Relaxed structures from a DFT study of F at the Σ11 (113)[1-10] symmetric tilt grain boundary in bcc Mo

They can include metastable forms and reference structures, such as a clean host or a free molecule. Learned potentials proposed many of the starting structures, and made any amorphous part.

A periodic cell (FMo168), relaxed in r2SCAN with the first 24 atoms held:
169
Lattice="6.6838 7.3892 0 -6.6838 7.3892 0 0 0 27.1508" pbc="T T T"
Mo -1.114 4.393 0.204
Mo 3.342 4.393 0.204
Mo -5.57 7.175 0.159
Mo -1.114 7.175 0.159
Mo 3.342 7.175 0.159
Mo 1.114 11.782 0.204
Mo -1.114 1.754 0.411
Mo -3.342 9.143 0.411
Mo 1.114 9.143 0.411
Mo -3.342 6.43 1.465
Mo 1.114 6.43 1.465
Mo 5.57 6.43 1.465
Mo -3.342 3.718 1.669
Mo 1.114 3.717 1.669
Mo -1.114 11.107 1.669
Mo -5.57 8.432 25.178
Mo -1.114 8.432 25.178
Mo 3.342 8.432 25.178
Mo 1.114 3.627 25.896
Mo -1.114 11.016 25.896
Mo 3.342 11.016 25.896
Mo -3.342 6.364 26.037
Mo 1.114 6.364 26.037
Mo 5.57 6.364 26.037
Mo -5.567 8.517 2.282
Mo -1.109 8.521 2.279
Mo 3.346 8.519 2.28
Mo -1.111 5.718 2.746
Mo 3.345 5.719 2.746
Mo 1.117 13.107 2.746
Mo -1.11 3.076 3.078
Mo -3.338 10.465 3.078
Mo 1.118 10.465 3.081
Mo -3.335 7.794 3.65
Mo 1.122 7.796 3.65
Mo 5.576 7.795 3.654
Mo -3.336 5.047 4.14
Mo 1.121 5.047 4.136
Mo -1.107 12.438 4.138
Mo 1.125 2.408 4.562
Mo -1.104 9.797 4.564
Mo 3.352 9.798 4.565
Mo -5.56 7.091 5.067
Mo -1.103 7.092 5.058
Mo 3.353 7.091 5.063
Mo -1.102 4.403 5.539
Mo 3.355 4.405 5.536
Mo 1.124 11.793 5.538
Mo -1.103 1.738 5.984
Mo -3.329 9.127 5.981
Mo 1.127 9.128 5.984
Mo -3.327 6.429 6.468
Mo 1.132 6.432 6.465
Mo 5.583 6.428 6.471
Mo 1.131 3.737 6.95
Mo -3.331 3.739 6.957
Mo -1.097 11.129 6.952
Mo -5.559 8.439 7.424
Mo -1.093 8.441 7.429
Mo 3.36 8.443 7.435
Mo -1.094 5.747 7.9
Mo 3.364 5.743 7.917
Mo 1.128 13.13 7.921
Mo -1.1 3.075 8.377
Mo -3.315 10.456 8.362
Mo 1.135 10.464 8.373
Mo -3.317 7.779 8.821
Mo 1.13 7.788 8.823
Mo 5.587 7.79 8.833
Mo -3.328 5.069 9.342
Mo 1.141 5.069 9.315
Mo -1.089 12.464 9.342
Mo 1.149 2.421 9.768
Mo -1.083 9.828 9.778
Mo 3.345 9.824 9.792
Mo -5.549 7.075 10.237
Mo -1.079 7.061 10.231
Mo 3.35 7.076 10.248
Mo -1.105 4.391 10.762
Mo 3.391 4.386 10.841
Mo 1.13 11.8 10.88
Mo -1.1 1.755 11.176
Mo -3.289 9.119 11.152
Mo 1.128 9.157 11.179
Mo -3.324 6.343 11.586
Mo 5.579 6.346 11.584
Mo 1.18 6.356 11.555
Mo 1.26 3.672 12.126
Mo -3.343 3.769 12.309
Mo -1.09 11.153 12.314
Mo -5.572 8.405 12.445
Mo -1.09 8.413 12.439
Mo 3.349 8.431 12.458
F 0.056 4.51 13.62
Mo -3.358 7.647 13.702
Mo 1.114 7.635 13.736
Mo 5.552 7.583 13.742
Mo -1.258 2.874 13.839
Mo -3.294 10.412 13.766
Mo 1.105 10.405 13.784
Mo 3.318 5.632 13.892
Mo 1.154 13.038 14.023
Mo -1.396 5.947 14.276
Mo -5.597 8.378 15.049
Mo 3.303 8.349 15.059
Mo -1.126 8.421 15.062
Mo 1.186 3.675 15.308
Mo -1.122 11.113 15.255
Mo 3.312 11.063 15.27
Mo -3.389 6.308 15.898
Mo 1.112 6.315 15.918
Mo 5.544 6.282 15.894
Mo -1.136 1.697 16.326
Mo -3.361 9.076 16.34
Mo 1.098 9.09 16.357
Mo -1.135 4.34 16.727
Mo 3.325 4.334 16.685
Mo 1.094 11.725 16.688
Mo -5.594 7.013 17.255
Mo -1.132 7.016 17.273
Mo 3.321 7.005 17.261
Mo 1.1 2.362 17.741
Mo 3.323 9.742 17.742
Mo -1.13 9.753 17.749
Mo -3.366 4.998 18.183
Mo 1.096 5 18.18
Mo -1.127 12.391 18.174
Mo -3.361 7.707 18.679
Mo 1.094 7.707 18.681
Mo 5.559 7.705 18.67
Mo -1.127 2.996 19.144
Mo -3.355 10.385 19.146
Mo 1.1 10.388 19.152
Mo -1.128 5.668 19.601
Mo 3.331 5.664 19.595
Mo 1.098 13.053 19.595
Mo -5.584 8.36 20.082
Mo -1.127 8.363 20.088
Mo 3.329 8.36 20.082
Mo 1.103 3.659 20.565
Mo -1.124 11.05 20.567
Mo 3.33 11.05 20.564
Mo -3.352 6.345 21.042
Mo 1.103 6.343 21.042
Mo 5.558 6.344 21.039
Mo -1.125 1.655 21.525
Mo -3.352 9.045 21.53
Mo 1.107 9.044 21.528
Mo -1.122 4.319 21.981
Mo 3.333 4.32 21.98
Mo 1.104 11.709 21.982
Mo -5.578 6.995 22.436
Mo -1.121 6.994 22.44
Mo 3.335 6.994 22.438
Mo 1.109 2.324 22.948
Mo -1.121 9.714 22.948
Mo 3.337 9.713 22.948
Mo -3.349 4.947 23.394
Mo 1.108 4.946 23.395
Mo -1.121 12.337 23.395
Mo -3.347 7.705 23.839
Mo 1.11 7.705 23.839
Mo 5.566 7.704 23.838
Mo -1.117 2.981 24.477
Mo -3.345 10.37 24.479
Mo 1.111 10.371 24.479
Mo -1.116 5.627 24.773
Mo 3.34 5.626 24.773
Mo 1.112 13.016 24.773

A periodic cell (FMo168), relaxed in r2SCAN with the first 24 atoms held:
169
Lattice="6.6838 7.3892 0 -6.6838 7.3892 0 0 0 27.1508" pbc="T T T"
Mo -1.114 4.393 0.204
Mo 3.342 4.393 0.204
Mo -5.57 7.175 0.159
Mo -1.114 7.175 0.159
Mo 3.342 7.175 0.159
Mo 1.114 11.782 0.204
Mo -1.114 1.754 0.411
Mo -3.342 9.143 0.411
Mo 1.114 9.143 0.411
Mo -3.342 6.43 1.465
Mo 1.114 6.43 1.465
Mo 5.57 6.43 1.465
Mo -3.342 3.718 1.669
Mo 1.114 3.717 1.669
Mo -1.114 11.107 1.669
Mo -5.57 8.432 25.178
Mo -1.114 8.432 25.178
Mo 3.342 8.432 25.178
Mo 1.114 3.627 25.896
Mo -1.114 11.016 25.896
Mo 3.342 11.016 25.896
Mo -3.342 6.364 26.037
Mo 1.114 6.364 26.037
Mo 5.57 6.364 26.037
Mo -5.567 8.52 2.282
Mo -1.112 8.521 2.281
Mo 3.345 8.521 2.28
Mo -1.112 5.722 2.748
Mo 3.343 5.721 2.749
Mo 1.115 13.11 2.748
Mo -1.112 3.078 3.082
Mo -3.34 10.467 3.081
Mo 1.116 10.467 3.082
Mo -3.338 7.797 3.654
Mo 1.119 7.798 3.654
Mo 5.574 7.797 3.654
Mo -3.338 5.05 4.14
Mo 1.119 5.051 4.141
Mo -1.11 12.44 4.143
Mo 1.12 2.413 4.567
Mo -1.107 9.802 4.566
Mo 3.349 9.801 4.568
Mo -5.564 7.096 5.067
Mo -1.108 7.095 5.066
Mo 3.349 7.096 5.065
Mo -1.108 4.41 5.54
Mo 3.349 4.409 5.545
Mo 1.121 11.799 5.542
Mo -1.106 1.744 5.988
Mo -3.333 9.134 5.988
Mo 1.122 9.134 5.986
Mo -3.334 6.437 6.476
Mo 1.124 6.437 6.474
Mo 5.579 6.438 6.476
Mo -3.332 3.747 6.957
Mo 1.125 3.744 6.96
Mo -1.104 11.134 6.962
Mo -5.56 8.451 7.437
Mo -1.103 8.451 7.435
Mo 3.354 8.451 7.439
Mo -1.101 5.748 7.918
Mo 3.357 5.753 7.919
Mo 1.122 13.138 7.921
Mo -1.103 3.085 8.375
Mo -3.329 10.471 8.382
Mo 1.128 10.474 8.376
Mo -3.338 7.792 8.831
Mo 1.133 7.797 8.825
Mo 5.579 7.796 8.835
Mo -3.33 5.08 9.349
Mo 1.129 5.075 9.339
Mo -1.097 12.464 9.346
Mo 1.125 2.444 9.793
Mo -1.09 9.814 9.783
Mo 3.351 9.842 9.787
Mo -5.57 7.085 10.24
Mo -1.086 7.08 10.23
Mo 3.357 7.081 10.259
Mo 3.369 4.386 10.833
Mo -1.105 4.415 10.874
Mo 1.132 11.807 10.866
Mo -1.111 1.781 11.165
Mo -3.321 9.14 11.178
Mo 1.131 9.16 11.172
Mo 1.11 6.394 11.532
Mo -3.327 6.359 11.583
Mo 5.606 6.373 11.603
Mo 1.102 3.72 12.267
Mo -3.343 3.794 12.316
Mo -1.087 11.125 12.263
Mo -5.566 8.431 12.445
Mo -1.103 8.391 12.459
Mo 3.348 8.486 12.459
F 1.89 5.627 13.542
Mo 4.032 5.554 13.739
Mo -3.372 7.583 13.735
Mo 5.562 7.718 13.744
Mo -1.127 3.061 13.786
Mo 1.07 7.673 13.759
Mo -3.333 10.263 13.768
Mo 1.097 10.381 13.773
Mo 1.001 13.019 13.939
Mo -1.243 5.656 14.055
Mo -1.121 8.374 15.043
Mo -5.573 8.38 15.057
Mo 3.323 8.389 15.061
Mo 1.093 3.657 15.271
Mo -1.121 11.067 15.268
Mo 3.313 11.083 15.25
Mo -3.36 6.287 15.893
Mo 1.07 6.307 15.943
Mo 5.573 6.309 15.898
Mo -3.345 9.064 16.341
Mo -1.13 1.7 16.35
Mo 1.104 9.086 16.353
Mo -1.135 4.327 16.681
Mo 3.332 4.332 16.667
Mo 1.102 11.725 16.674
Mo -5.589 7.004 17.254
Mo -1.114 6.996 17.252
Mo 3.336 7 17.253
Mo 1.107 2.36 17.73
Mo -1.12 9.736 17.74
Mo 3.327 9.747 17.744
Mo -3.354 4.998 18.164
Mo 1.105 4.991 18.171
Mo -1.12 12.378 18.17
Mo -3.359 7.702 18.675
Mo 1.105 7.704 18.68
Mo 5.564 7.707 18.677
Mo -1.124 2.997 19.146
Mo -3.35 10.385 19.135
Mo 1.107 10.387 19.146
Mo -1.123 5.659 19.59
Mo 3.337 5.663 19.59
Mo 1.103 13.048 19.59
Mo -5.575 8.357 20.073
Mo -1.123 8.355 20.073
Mo 3.334 8.356 20.075
Mo 1.108 3.656 20.558
Mo -1.121 11.046 20.56
Mo 3.335 11.048 20.562
Mo -3.35 6.34 21.036
Mo 1.107 6.34 21.037
Mo 5.564 6.341 21.037
Mo -1.119 1.654 21.526
Mo -3.346 9.044 21.526
Mo 1.109 9.042 21.525
Mo -1.119 4.318 21.98
Mo 3.336 4.316 21.974
Mo 1.108 11.706 21.978
Mo -5.574 6.993 22.434
Mo -1.119 6.992 22.434
Mo 3.338 6.991 22.436
Mo 1.11 2.321 22.943
Mo -1.118 9.71 22.943
Mo 3.338 9.711 22.944
Mo -3.346 4.945 23.392
Mo 1.11 4.945 23.391
Mo -1.117 12.335 23.39
Mo -3.345 7.702 23.837
Mo 1.111 7.702 23.836
Mo 5.567 7.702 23.837
Mo -1.116 2.981 24.478
Mo -3.344 10.371 24.479
Mo 1.112 10.369 24.478
Mo -1.114 5.627 24.772
Mo 3.341 5.625 24.77
Mo 1.113 13.014 24.77

A periodic cell (FMo168), relaxed in r2SCAN with the first 24 atoms held:
169
Lattice="6.6838 7.3892 0 -6.6838 7.3892 0 0 0 27.1508" pbc="T T T"
Mo -1.114 4.393 0.204
Mo 3.342 4.393 0.204
Mo -5.57 7.175 0.159
Mo -1.114 7.175 0.159
Mo 3.342 7.175 0.159
Mo 1.114 11.782 0.204
Mo -1.114 1.754 0.411
Mo -3.342 9.143 0.411
Mo 1.114 9.143 0.411
Mo -3.342 6.43 1.465
Mo 1.114 6.43 1.465
Mo 5.57 6.43 1.465
Mo -3.342 3.718 1.669
Mo 1.114 3.717 1.669
Mo -1.114 11.107 1.669
Mo -5.57 8.432 25.178
Mo -1.114 8.432 25.178
Mo 3.342 8.432 25.178
Mo 1.114 3.627 25.896
Mo -1.114 11.016 25.896
Mo 3.342 11.016 25.896
Mo -3.342 6.364 26.037
Mo 1.114 6.364 26.037
Mo 5.57 6.364 26.037
Mo -5.568 8.524 2.28
Mo -1.112 8.524 2.282
Mo 3.343 8.524 2.281
Mo -1.113 5.726 2.748
Mo 3.342 5.725 2.748
Mo 1.115 13.115 2.748
Mo -1.113 3.085 3.084
Mo -3.34 10.472 3.084
Mo 1.115 10.473 3.085
Mo -3.338 7.803 3.653
Mo 1.117 7.805 3.652
Mo 5.573 7.805 3.651
Mo -3.34 5.06 4.144
Mo 1.116 5.06 4.143
Mo -1.111 12.448 4.143
Mo 1.121 2.422 4.566
Mo -1.109 9.808 4.57
Mo 3.346 9.811 4.566
Mo -5.565 7.106 5.067
Mo -1.109 7.104 5.07
Mo 3.346 7.106 5.067
Mo -1.109 4.423 5.542
Mo 3.347 4.42 5.542
Mo 1.118 11.809 5.543
Mo -1.109 1.758 5.986
Mo -3.337 9.146 5.99
Mo 1.12 9.146 5.99
Mo -3.335 6.45 6.477
Mo 5.577 6.448 6.468
Mo 1.122 6.451 6.476
Mo -3.334 3.759 6.964
Mo 1.118 3.759 6.962
Mo -1.107 11.148 6.964
Mo -5.568 8.466 7.431
Mo -1.107 8.466 7.437
Mo 3.353 8.469 7.429
Mo -1.105 5.767 7.935
Mo 3.349 5.763 7.916
Mo 1.122 13.155 7.921
Mo -1.104 3.096 8.377
Mo -3.33 10.486 8.379
Mo 1.12 10.486 8.38
Mo -3.323 7.814 8.838
Mo 1.115 7.812 8.842
Mo 5.576 7.813 8.82
Mo 1.131 5.093 9.345
Mo -1.104 12.495 9.344
Mo -3.34 5.095 9.351
Mo 1.135 2.463 9.793
Mo -1.103 9.861 9.793
Mo 3.337 9.856 9.792
Mo -5.562 7.107 10.237
Mo -1.099 7.128 10.223
Mo 3.365 7.11 10.229
Mo -1.121 4.33 10.837
Mo 3.369 4.427 10.886
Mo 1.109 11.814 10.889
Mo -1.108 1.773 11.172
Mo -3.336 9.189 11.174
Mo 1.125 9.193 11.184
Mo -3.441 6.388 11.563
Mo 1.275 6.376 11.571
Mo 5.581 6.379 11.581
F -0.874 6.024 12.175
Mo 1.161 3.72 12.33
Mo -3.361 3.764 12.34
Mo -1.107 11.188 12.34
Mo 3.361 8.439 12.45
Mo -5.576 8.435 12.457
Mo -1.125 8.577 12.473
Mo 5.568 7.629 13.724
Mo -3.364 7.652 13.709
Mo 1.155 7.667 13.732
Mo -1.125 3.01 13.816
Mo -3.34 10.406 13.801
Mo 1.123 10.408 13.805
Mo 3.319 5.654 14.048
Mo 1.127 13.051 14.076
Mo -1.198 5.7 14.381
Mo -5.57 8.351 15.048
Mo 3.33 8.352 15.043
Mo -1.112 8.342 15.056
Mo 1.114 3.663 15.258
Mo 3.322 11.042 15.282
Mo -1.116 11.055 15.257
Mo -3.347 6.265 15.868
Mo 1.111 6.264 15.863
Mo 5.563 6.257 15.856
Mo -1.118 1.665 16.337
Mo -3.344 9.051 16.345
Mo 1.103 9.053 16.357
Mo -1.117 4.303 16.721
Mo 3.339 4.305 16.684
Mo 1.107 11.696 16.69
Mo -5.579 6.984 17.247
Mo 3.337 6.98 17.244
Mo -1.118 6.995 17.28
Mo 1.111 2.33 17.74
Mo -1.117 9.72 17.743
Mo 3.339 9.715 17.743
Mo -3.349 4.975 18.174
Mo 1.11 4.976 18.167
Mo -1.12 12.366 18.16
Mo -3.348 7.678 18.667
Mo 1.11 7.676 18.668
Mo 5.567 7.673 18.658
Mo -1.117 2.973 19.144
Mo -3.345 10.367 19.14
Mo 1.109 10.367 19.145
Mo -1.117 5.644 19.599
Mo 3.341 5.644 19.588
Mo 1.107 13.034 19.591
Mo -5.573 8.341 20.078
Mo -1.118 8.346 20.088
Mo 3.337 8.339 20.077
Mo 1.113 3.641 20.56
Mo -1.117 11.032 20.559
Mo 3.338 11.03 20.562
Mo -3.346 6.327 21.037
Mo 1.111 6.326 21.036
Mo 5.567 6.326 21.032
Mo -1.116 1.638 21.517
Mo -3.344 9.029 21.521
Mo 1.112 9.029 21.521
Mo -1.117 4.307 21.981
Mo 3.34 4.307 21.978
Mo 1.111 11.696 21.979
Mo -5.572 6.982 22.435
Mo -1.116 6.982 22.438
Mo 3.341 6.982 22.434
Mo 1.112 2.314 22.945
Mo -1.116 9.704 22.948
Mo 3.34 9.703 22.945
Mo -3.344 4.939 23.392
Mo 1.113 4.938 23.391
Mo -1.117 12.328 23.39
Mo -3.344 7.696 23.836
Mo 1.113 7.696 23.836
Mo 5.569 7.695 23.835
Mo -1.115 2.974 24.473
Mo -3.344 10.364 24.475
Mo 1.113 10.364 24.475
Mo -1.113 5.622 24.772
Mo 3.342 5.622 24.771
Mo 1.114 13.011 24.771

A periodic cell (FMo167), relaxed in r2SCAN with the first 24 atoms held:
168
Lattice="6.6838 7.3892 0 -6.6838 7.3892 0 0 0 27.1508" pbc="T T T"
Mo -1.114 4.393 0.204
Mo 3.342 4.393 0.204
Mo -5.57 7.175 0.159
Mo -1.114 7.175 0.159
Mo 3.342 7.175 0.159
Mo 1.114 11.782 0.204
Mo -1.114 1.754 0.411
Mo -3.342 9.143 0.411
Mo 1.114 9.143 0.411
Mo -3.342 6.43 1.465
Mo 1.114 6.43 1.465
Mo 5.57 6.43 1.465
Mo -3.342 3.718 1.669
Mo 1.114 3.717 1.669
Mo -1.114 11.107 1.669
Mo -5.57 8.432 25.178
Mo -1.114 8.432 25.178
Mo 3.342 8.432 25.178
Mo 1.114 3.627 25.896
Mo -1.114 11.016 25.896
Mo 3.342 11.016 25.896
Mo -3.342 6.364 26.037
Mo 1.114 6.364 26.037
Mo 5.57 6.364 26.037
Mo -5.573 8.527 2.291
Mo -1.118 8.527 2.291
Mo 3.338 8.529 2.288
Mo -1.118 5.731 2.76
Mo 3.337 5.732 2.76
Mo 1.112 13.121 2.759
Mo -1.119 3.093 3.096
Mo -3.347 10.481 3.097
Mo 1.108 10.483 3.097
Mo -3.347 7.811 3.668
Mo 1.108 7.814 3.662
Mo 5.565 7.814 3.661
Mo -3.349 5.073 4.158
Mo 1.106 5.072 4.159
Mo -1.121 12.461 4.157
Mo 1.108 2.434 4.583
Mo -1.121 9.823 4.583
Mo 3.336 9.823 4.584
Mo -5.578 7.121 5.09
Mo -1.122 7.119 5.09
Mo 3.335 7.124 5.085
Mo -1.123 4.439 5.568
Mo 3.332 4.438 5.564
Mo 1.106 11.827 5.564
Mo -1.124 1.775 6.009
Mo -3.352 9.164 6.012
Mo 1.103 9.163 6.011
Mo -3.351 6.467 6.51
Mo 1.105 6.471 6.498
Mo 5.561 6.472 6.494
Mo -3.351 3.786 6.989
Mo 1.101 3.782 6.991
Mo -1.124 11.173 6.984
Mo -5.585 8.492 7.464
Mo -1.125 8.492 7.461
Mo 3.334 8.492 7.463
Mo 3.327 5.793 7.948
Mo -1.131 5.794 7.965
Mo 1.109 13.182 7.96
Mo -1.134 3.135 8.415
Mo -3.355 10.517 8.411
Mo 1.113 10.52 8.409
Mo -3.358 7.849 8.87
Mo 1.093 7.842 8.865
Mo 5.559 7.846 8.859
Mo -3.352 5.146 9.416
Mo 1.094 5.129 9.378
Mo -1.125 12.519 9.366
Mo 1.095 2.5 9.838
Mo -1.129 9.892 9.823
Mo 3.331 9.9 9.828
Mo -5.565 7.134 10.283
Mo -1.144 7.142 10.273
Mo 3.323 7.141 10.264
Mo -1.134 4.482 10.938
Mo 3.325 4.477 10.902
Mo 1.091 11.861 10.913
Mo -1.115 1.82 11.198
Mo -3.373 9.223 11.219
Mo 1.082 9.213 11.198
Mo 1.096 6.408 11.621
Mo 5.55 6.409 11.597
Mo -3.45 6.509 11.689
Mo -3.362 3.829 12.322
Mo 1.116 3.829 12.342
Mo -1.119 11.208 12.328
Mo -5.555 8.479 12.508
Mo -1.158 8.544 12.471
Mo 3.332 8.47 12.47
F -2.431 6.96 13.609
Mo 5.567 7.646 13.72
Mo 1.118 7.692 13.72
Mo -1.103 2.988 13.799
Mo -3.325 10.416 13.786
Mo 1.113 10.414 13.785
Mo 3.338 5.631 14.044
Mo 1.134 13.068 14.086
Mo -0.969 5.503 14.248
Mo -5.498 8.268 14.995
Mo 3.349 8.345 15.046
Mo -1.112 8.36 15.049
Mo -1.103 11.042 15.243
Mo 3.336 11.049 15.235
Mo 1.182 3.595 15.259
Mo -3.363 6.284 15.705
Mo 1.136 6.223 15.812
Mo 5.58 6.239 15.835
Mo -1.087 1.641 16.322
Mo -3.317 9.018 16.298
Mo 1.112 9.04 16.332
Mo -1.103 4.299 16.639
Mo 3.363 4.289 16.68
Mo 1.131 11.687 16.655
Mo -5.54 6.964 17.208
Mo -1.103 6.967 17.222
Mo 3.355 6.97 17.226
Mo 1.128 2.301 17.706
Mo -1.095 9.708 17.718
Mo 3.36 9.717 17.727
Mo -3.331 4.971 18.115
Mo 1.126 4.956 18.143
Mo -1.099 12.353 18.147
Mo -3.324 7.66 18.623
Mo 1.122 7.657 18.634
Mo 5.583 7.66 18.639
Mo -1.106 2.959 19.118
Mo -3.328 10.346 19.11
Mo 1.133 10.357 19.122
Mo -1.105 5.631 19.555
Mo 3.354 5.634 19.572
Mo 1.127 13.026 19.557
Mo -5.559 8.327 20.057
Mo -1.102 8.33 20.06
Mo 3.353 8.329 20.058
Mo 1.125 3.631 20.536
Mo -1.105 11.023 20.54
Mo 3.352 11.027 20.544
Mo -3.331 6.312 21.007
Mo 1.122 6.316 21.018
Mo 5.579 6.317 21.017
Mo -1.104 1.63 21.496
Mo -3.332 9.015 21.496
Mo 1.122 9.017 21.498
Mo -1.107 4.298 21.961
Mo 3.349 4.296 21.961
Mo 1.122 11.688 21.963
Mo -5.563 6.975 22.417
Mo -1.107 6.973 22.417
Mo 3.35 6.977 22.422
Mo 1.121 2.306 22.935
Mo -1.109 9.695 22.934
Mo 3.349 9.696 22.932
Mo -3.338 4.936 23.377
Mo 1.117 4.934 23.377
Mo -1.109 12.322 23.379
Mo -3.338 7.687 23.821
Mo 1.117 7.69 23.826
Mo 5.574 7.69 23.828
Mo -1.113 2.973 24.462
Mo -3.34 10.36 24.464
Mo 1.116 10.361 24.463
Mo -1.111 5.619 24.762
Mo 3.345 5.618 24.762
Mo 1.118 13.008 24.764

A periodic cell (FMo168), relaxed in r2SCAN with the first 24 atoms held:
169
Lattice="6.6838 7.3892 0 -6.6838 7.3892 0 0 0 27.1508" pbc="T T T"
Mo -1.114 4.393 0.204
Mo 3.342 4.393 0.204
Mo -5.57 7.175 0.159
Mo -1.114 7.175 0.159
Mo 3.342 7.175 0.159
Mo 1.114 11.782 0.204
Mo -1.114 1.754 0.411
Mo -3.342 9.143 0.411
Mo 1.114 9.143 0.411
Mo -3.342 6.43 1.465
Mo 1.114 6.43 1.465
Mo 5.57 6.43 1.465
Mo -3.342 3.718 1.669
Mo 1.114 3.717 1.669
Mo -1.114 11.107 1.669
Mo -5.57 8.432 25.178
Mo -1.114 8.432 25.178
Mo 3.342 8.432 25.178
Mo 1.114 3.627 25.896
Mo -1.114 11.016 25.896
Mo 3.342 11.016 25.896
Mo -3.342 6.364 26.037
Mo 1.114 6.364 26.037
Mo 5.57 6.364 26.037
Mo -5.567 8.523 2.28
Mo -1.11 8.525 2.277
Mo 3.347 8.523 2.278
Mo -1.111 5.723 2.746
Mo 3.345 5.724 2.748
Mo 1.117 13.113 2.746
Mo -1.111 3.081 3.082
Mo -3.339 10.472 3.082
Mo 1.118 10.472 3.082
Mo -3.336 7.802 3.65
Mo 1.121 7.803 3.65
Mo 5.577 7.802 3.654
Mo -3.336 5.057 4.142
Mo 1.121 5.056 4.141
Mo -1.106 12.447 4.142
Mo 1.125 2.417 4.565
Mo -1.105 9.809 4.562
Mo 3.353 9.807 4.563
Mo -5.56 7.103 5.066
Mo -1.105 7.106 5.058
Mo 3.352 7.103 5.065
Mo -1.101 4.415 5.538
Mo 3.355 4.418 5.541
Mo 1.123 11.807 5.539
Mo -1.099 1.75 5.988
Mo -3.331 9.143 5.985
Mo 1.125 9.144 5.981
Mo -3.33 6.443 6.47
Mo 1.13 6.449 6.468
Mo 5.585 6.444 6.474
Mo -3.33 3.753 6.958
Mo 1.131 3.756 6.959
Mo -1.101 11.144 6.959
Mo -5.558 8.459 7.436
Mo -1.098 8.468 7.421
Mo 3.364 8.463 7.431
Mo -1.096 5.769 7.895
Mo 3.363 5.76 7.919
Mo 1.125 13.149 7.922
Mo -1.094 3.094 8.375
Mo -3.323 10.482 8.379
Mo 1.134 10.486 8.375
Mo -3.328 7.809 8.824
Mo 1.135 7.818 8.816
Mo 5.59 7.807 8.837
Mo -3.324 5.087 9.343
Mo 1.137 5.101 9.327
Mo -1.094 12.483 9.346
Mo 1.138 2.46 9.8
Mo 3.354 9.848 9.789
Mo -1.091 9.858 9.794
Mo -5.548 7.092 10.241
Mo -1.103 7.131 10.191
Mo 3.367 7.106 10.233
Mo -1.152 4.417 10.751
Mo 3.362 4.413 10.882
Mo 1.132 11.814 10.892
Mo -1.1 1.788 11.189
Mo -3.299 9.146 11.166
Mo 1.131 9.182 11.174
Mo 1.185 6.463 11.542
Mo -3.333 6.366 11.58
Mo 5.585 6.353 11.591
Mo 1.24 3.682 12.252
Mo -3.359 3.776 12.328
Mo -1.105 11.16 12.319
Mo 3.365 8.437 12.447
Mo -5.562 8.413 12.456
Mo -1.103 8.414 12.455
F -0.22 5.191 12.612
Mo -3.354 7.631 13.716
Mo 5.564 7.603 13.736
Mo 1.137 7.696 13.744
Mo -3.348 10.384 13.774
Mo 1.112 10.4 13.789
Mo -1.146 2.903 13.884
Mo 3.308 5.634 14.021
Mo 1.129 13.03 14.024
Mo -1.213 5.688 14.467
Mo 3.323 8.354 15.049
Mo -5.57 8.342 15.054
Mo -1.123 8.369 15.06
Mo 1.113 3.642 15.274
Mo 3.302 11.04 15.29
Mo -1.116 11.07 15.253
Mo -3.366 6.271 15.887
Mo 1.109 6.269 15.864
Mo 5.553 6.262 15.873
Mo -1.127 1.666 16.339
Mo -3.346 9.054 16.347
Mo 1.095 9.057 16.365
Mo -1.127 4.318 16.723
Mo 3.334 4.309 16.673
Mo 1.093 11.703 16.688
Mo -5.585 6.988 17.256
Mo -1.127 7.002 17.295
Mo 3.328 6.983 17.251
Mo 1.104 2.335 17.742
Mo -1.125 9.728 17.749
Mo 3.331 9.722 17.746
Mo -3.357 4.979 18.183
Mo 1.104 4.979 18.171
Mo -1.128 12.369 18.164
Mo -3.355 7.684 18.675
Mo 1.104 7.682 18.674
Mo 5.56 7.678 18.665
Mo -1.123 2.974 19.15
Mo -3.35 10.37 19.143
Mo 1.102 10.372 19.15
Mo -1.122 5.648 19.602
Mo 3.336 5.646 19.59
Mo 1.1 13.036 19.596
Mo -5.577 8.344 20.082
Mo -1.122 8.35 20.094
Mo 3.331 8.341 20.082
Mo 1.109 3.644 20.563
Mo -1.122 11.035 20.563
Mo 3.333 11.034 20.567
Mo -3.349 6.33 21.042
Mo 1.106 6.328 21.04
Mo 5.562 6.329 21.036
Mo -1.12 1.642 21.519
Mo -3.348 9.032 21.525
Mo 1.108 9.031 21.525
Mo -1.121 4.308 21.986
Mo 3.336 4.309 21.98
Mo 1.107 11.699 21.981
Mo -5.576 6.986 22.436
Mo -1.119 6.983 22.44
Mo 3.338 6.985 22.435
Mo 1.11 2.316 22.948
Mo -1.118 9.706 22.949
Mo 3.337 9.705 22.948
Mo -3.347 4.94 23.394
Mo 1.111 4.94 23.392
Mo -1.119 12.33 23.392
Mo -3.346 7.697 23.838
Mo 1.112 7.697 23.838
Mo 5.566 7.697 23.837
Mo -1.116 2.976 24.473
Mo -3.345 10.365 24.477
Mo 1.112 10.366 24.478
Mo -1.114 5.623 24.774
Mo 3.341 5.622 24.772
Mo 1.113 13.011 24.773
